Relaxed structures from a DFT study of HCO adsorbed on Ru(10-11)

They can include metastable forms and reference structures, such as a clean host or a free molecule. Learned potentials proposed many of the starting structures, and made any amorphous part.

A slab (CHORu56), relaxed in rev-vdW-DF2 with the first 28 atoms held:
59
Lattice="9.7555 0 0 -4.8777 9.4871 0 0 0 22.5" pbc="T T F"
Ru 3.493 0 6
Ru 8.371 1.355 6
Ru 3.493 2.711 6
Ru -1.385 4.066 6
Ru 3.493 5.421 6
Ru -1.385 6.777 6
Ru 3.493 8.132 6
Ru 0.866 0 6.343
Ru 5.743 1.355 6.343
Ru 0.866 2.711 6.343
Ru 5.744 4.066 6.343
Ru 0.866 5.421 6.343
Ru 5.744 6.777 6.343
Ru 0.866 8.132 6.343
Ru 7.241 0 8.058
Ru 2.363 1.355 8.058
Ru 7.241 2.711 8.058
Ru 2.363 4.066 8.058
Ru -2.515 5.421 8.058
Ru 2.363 6.777 8.058
Ru -2.515 8.132 8.058
Ru 4.614 0 8.401
Ru -0.264 1.355 8.401
Ru 4.614 2.711 8.401
Ru -0.264 4.066 8.401
Ru 4.614 5.421 8.401
Ru -0.264 6.777 8.401
Ru 4.614 8.132 8.401
Ru 6.118 4.066 10.117
Ru 1.218 5.44 10.131
Ru 1.227 8.133 10.118
Ru 1.221 0.007 10.156
Ru 6.1 1.358 10.15
Ru 1.22 2.726 10.156
Ru 6.106 6.783 10.164
Ru 8.355 0 10.5
Ru 3.467 1.363 10.477
Ru 8.357 2.708 10.487
Ru 3.485 4.09 10.497
Ru -1.403 5.426 10.476
Ru 3.475 6.779 10.486
Ru -1.409 8.144 10.479
Ru 5.026 0.011 12.138
Ru 0.134 1.381 12.145
Ru 5.004 2.704 12.137
Ru 0.135 4.085 12.145
Ru 0.14 6.78 12.134
Ru 5.011 5.451 12.229
Ru 5.029 8.14 12.195
Ru 2.356 0.017 12.422
Ru 7.215 1.383 12.426
Ru 2.341 2.705 12.427
Ru 7.198 4.077 12.413
Ru -2.478 6.786 12.435
Ru 2.365 5.392 12.509
Ru 2.292 8.156 12.502
C 3.802 6.258 13.728
O 3.809 7.636 13.838
H 3.883 5.786 14.729

A slab (CHORu56), relaxed in rev-vdW-DF2 with the first 28 atoms held:
59
Lattice="9.7555 0 0 -4.8777 9.4871 0 0 0 22.5" pbc="T T F"
Ru 3.493 0 6
Ru 8.371 1.355 6
Ru 3.493 2.711 6
Ru -1.385 4.066 6
Ru 3.493 5.421 6
Ru -1.385 6.777 6
Ru 3.493 8.132 6
Ru 0.866 0 6.343
Ru 5.743 1.355 6.343
Ru 0.866 2.711 6.343
Ru 5.744 4.066 6.343
Ru 0.866 5.421 6.343
Ru 5.744 6.777 6.343
Ru 0.866 8.132 6.343
Ru 7.241 0 8.058
Ru 2.363 1.355 8.058
Ru 7.241 2.711 8.058
Ru 2.363 4.066 8.058
Ru -2.515 5.421 8.058
Ru 2.363 6.777 8.058
Ru -2.515 8.132 8.058
Ru 4.614 0 8.401
Ru -0.264 1.355 8.401
Ru 4.614 2.711 8.401
Ru -0.264 4.066 8.401
Ru 4.614 5.421 8.401
Ru -0.264 6.777 8.401
Ru 4.614 8.132 8.401
Ru 1.236 2.726 10.116
Ru 6.102 4.07 10.147
Ru 1.225 5.432 10.15
Ru 6.118 6.777 10.117
Ru 1.227 0.005 10.168
Ru 6.118 1.363 10.169
Ru 1.239 8.138 10.167
Ru 8.357 0.003 10.492
Ru 3.473 1.367 10.47
Ru 8.357 2.703 10.497
Ru 3.479 4.082 10.48
Ru -1.397 5.417 10.484
Ru 3.479 6.794 10.496
Ru -1.405 8.133 10.469
Ru 4.991 0.006 12.124
Ru 5.001 2.722 12.138
Ru 0.132 4.074 12.138
Ru 5.014 5.432 12.136
Ru 0.133 6.777 12.138
Ru 0.127 1.339 12.226
Ru 5 8.163 12.226
Ru 2.414 0.004 12.435
Ru 2.327 2.706 12.413
Ru 7.214 4.081 12.421
Ru 2.342 5.412 12.428
Ru -2.546 6.799 12.412
Ru 7.214 1.452 12.511
Ru 2.335 8.057 12.504
C 9.202 0.006 13.686
O 7.821 0.009 13.865
H 9.706 0.012 14.668

A slab (CHORu56), relaxed in rev-vdW-DF2 with the first 28 atoms held:
59
Lattice="9.7555 0 0 -4.8777 9.4871 0 0 0 22.5" pbc="T T F"
Ru 3.493 0 6
Ru 8.371 1.355 6
Ru 3.493 2.711 6
Ru -1.385 4.066 6
Ru 3.493 5.421 6
Ru -1.385 6.777 6
Ru 3.493 8.132 6
Ru 0.866 0 6.343
Ru 5.743 1.355 6.343
Ru 0.866 2.711 6.343
Ru 5.744 4.066 6.343
Ru 0.866 5.421 6.343
Ru 5.744 6.777 6.343
Ru 0.866 8.132 6.343
Ru 7.241 0 8.058
Ru 2.363 1.355 8.058
Ru 7.241 2.711 8.058
Ru 2.363 4.066 8.058
Ru -2.515 5.421 8.058
Ru 2.363 6.777 8.058
Ru -2.515 8.132 8.058
Ru 4.614 0 8.401
Ru -0.264 1.355 8.401
Ru 4.614 2.711 8.401
Ru -0.264 4.066 8.401
Ru 4.614 5.421 8.401
Ru -0.264 6.777 8.401
Ru 4.614 8.132 8.401
Ru 1.229 0.016 10.144
Ru 1.23 2.709 10.145
Ru 6.1 4.071 10.149
Ru 1.227 8.144 10.148
Ru 6.108 1.361 10.161
Ru 1.215 5.425 10.154
Ru 6.095 6.788 10.155
Ru 8.348 0.001 10.473
Ru 3.475 1.36 10.491
Ru 8.348 2.721 10.474
Ru 3.478 4.058 10.492
Ru -1.406 5.431 10.482
Ru 3.472 6.778 10.482
Ru -1.399 8.15 10.492
Ru 0.124 1.361 12.117
Ru 0.126 4.067 12.139
Ru 5.01 5.425 12.136
Ru 0.133 6.789 12.135
Ru 5.013 8.141 12.139
Ru 5.024 2.727 12.209
Ru 0.145 9.481 12.211
Ru 7.294 1.36 12.434
Ru 7.232 4.077 12.425
Ru 2.335 5.428 12.423
Ru -2.541 6.779 12.429
Ru 2.36 8.135 12.425
Ru 2.354 2.779 12.5
Ru -2.523 9.437 12.5
C 3.183 1.364 13.754
O 4.56 1.359 13.765
H 2.765 1.372 14.783

A slab (CHORu56), relaxed in rev-vdW-DF2 with the first 28 atoms held:
59
Lattice="9.7555 0 0 -4.8777 9.4871 0 0 0 22.5" pbc="T T F"
Ru 3.493 0 6
Ru 8.371 1.355 6
Ru 3.493 2.711 6
Ru -1.385 4.066 6
Ru 3.493 5.421 6
Ru -1.385 6.777 6
Ru 3.493 8.132 6
Ru 0.866 0 6.343
Ru 5.743 1.355 6.343
Ru 0.866 2.711 6.343
Ru 5.744 4.066 6.343
Ru 0.866 5.421 6.343
Ru 5.744 6.777 6.343
Ru 0.866 8.132 6.343
Ru 7.241 0 8.058
Ru 2.363 1.355 8.058
Ru 7.241 2.711 8.058
Ru 2.363 4.066 8.058
Ru -2.515 5.421 8.058
Ru 2.363 6.777 8.058
Ru -2.515 8.132 8.058
Ru 4.614 0 8.401
Ru -0.264 1.355 8.401
Ru 4.614 2.711 8.401
Ru -0.264 4.066 8.401
Ru 4.614 5.421 8.401
Ru -0.264 6.777 8.401
Ru 4.614 8.132 8.401
Ru 6.103 1.357 10.15
Ru 1.232 5.435 10.146
Ru 1.225 8.14 10.139
Ru 1.237 0.001 10.156
Ru 1.224 2.719 10.151
Ru 6.103 4.08 10.157
Ru 6.109 6.786 10.154
Ru 8.37 0.014 10.463
Ru 3.479 1.367 10.482
Ru 8.352 2.719 10.482
Ru 3.467 4.082 10.497
Ru -1.387 5.423 10.486
Ru 3.471 6.783 10.497
Ru -1.385 8.137 10.485
Ru 5.018 0.003 12.141
Ru 0.122 1.356 12.137
Ru 5.016 2.72 12.144
Ru 0.154 4.071 12.139
Ru 5.038 5.421 12.137
Ru 0.129 6.79 12.143
Ru 5.024 8.134 12.15
Ru 2.355 0.01 12.43
Ru 7.223 1.363 12.421
Ru 2.343 2.686 12.424
Ru 7.239 4.062 12.425
Ru -2.516 6.78 12.427
Ru 2.377 5.381 12.507
Ru 2.37 8.18 12.561
C 2.693 7.309 14.284
O 2.725 6.052 14.455
H 2.827 7.934 15.196

A slab (CHORu56), relaxed in rev-vdW-DF2 with the first 28 atoms held:
59
Lattice="9.7555 0 0 -4.8777 9.4871 0 0 0 22.5" pbc="T T F"
Ru 3.493 0 6
Ru 8.371 1.355 6
Ru 3.493 2.711 6
Ru -1.385 4.066 6
Ru 3.493 5.421 6
Ru -1.385 6.777 6
Ru 3.493 8.132 6
Ru 0.866 0 6.343
Ru 5.743 1.355 6.343
Ru 0.866 2.711 6.343
Ru 5.744 4.066 6.343
Ru 0.866 5.421 6.343
Ru 5.744 6.777 6.343
Ru 0.866 8.132 6.343
Ru 7.241 0 8.058
Ru 2.363 1.355 8.058
Ru 7.241 2.711 8.058
Ru 2.363 4.066 8.058
Ru -2.515 5.421 8.058
Ru 2.363 6.777 8.058
Ru -2.515 8.132 8.058
Ru 4.614 0 8.401
Ru -0.264 1.355 8.401
Ru 4.614 2.711 8.401
Ru -0.264 4.066 8.401
Ru 4.614 5.421 8.401
Ru -0.264 6.777 8.401
Ru 4.614 8.132 8.401
Ru 6.112 1.349 10.147
Ru 1.233 2.718 10.147
Ru 6.1 6.784 10.149
Ru 1.219 0.014 10.151
Ru 6.116 4.083 10.168
Ru 1.222 5.425 10.151
Ru 1.222 8.139 10.151
Ru 8.359 0.004 10.491
Ru 3.49 1.356 10.477
Ru 8.354 2.711 10.479
Ru 3.496 4.069 10.484
Ru -1.396 5.432 10.482
Ru 3.473 6.79 10.483
Ru -1.407 8.133 10.492
Ru 0.138 1.359 12.14
Ru 0.147 4.077 12.131
Ru 4.981 5.468 12.138
Ru 0.133 6.773 12.146
Ru 5.016 8.151 12.146
Ru 0.131 9.475 12.148
Ru 5.015 2.727 12.173
Ru 2.353 0.019 12.422
Ru 2.341 2.711 12.416
Ru 2.347 5.42 12.423
Ru -2.539 6.801 12.42
Ru 2.344 8.128 12.425
Ru 7.237 1.293 12.478
Ru 7.268 4.132 12.521
C 5.948 3.203 13.906
O 7.14 2.608 14.114
H 5.507 3.663 14.806
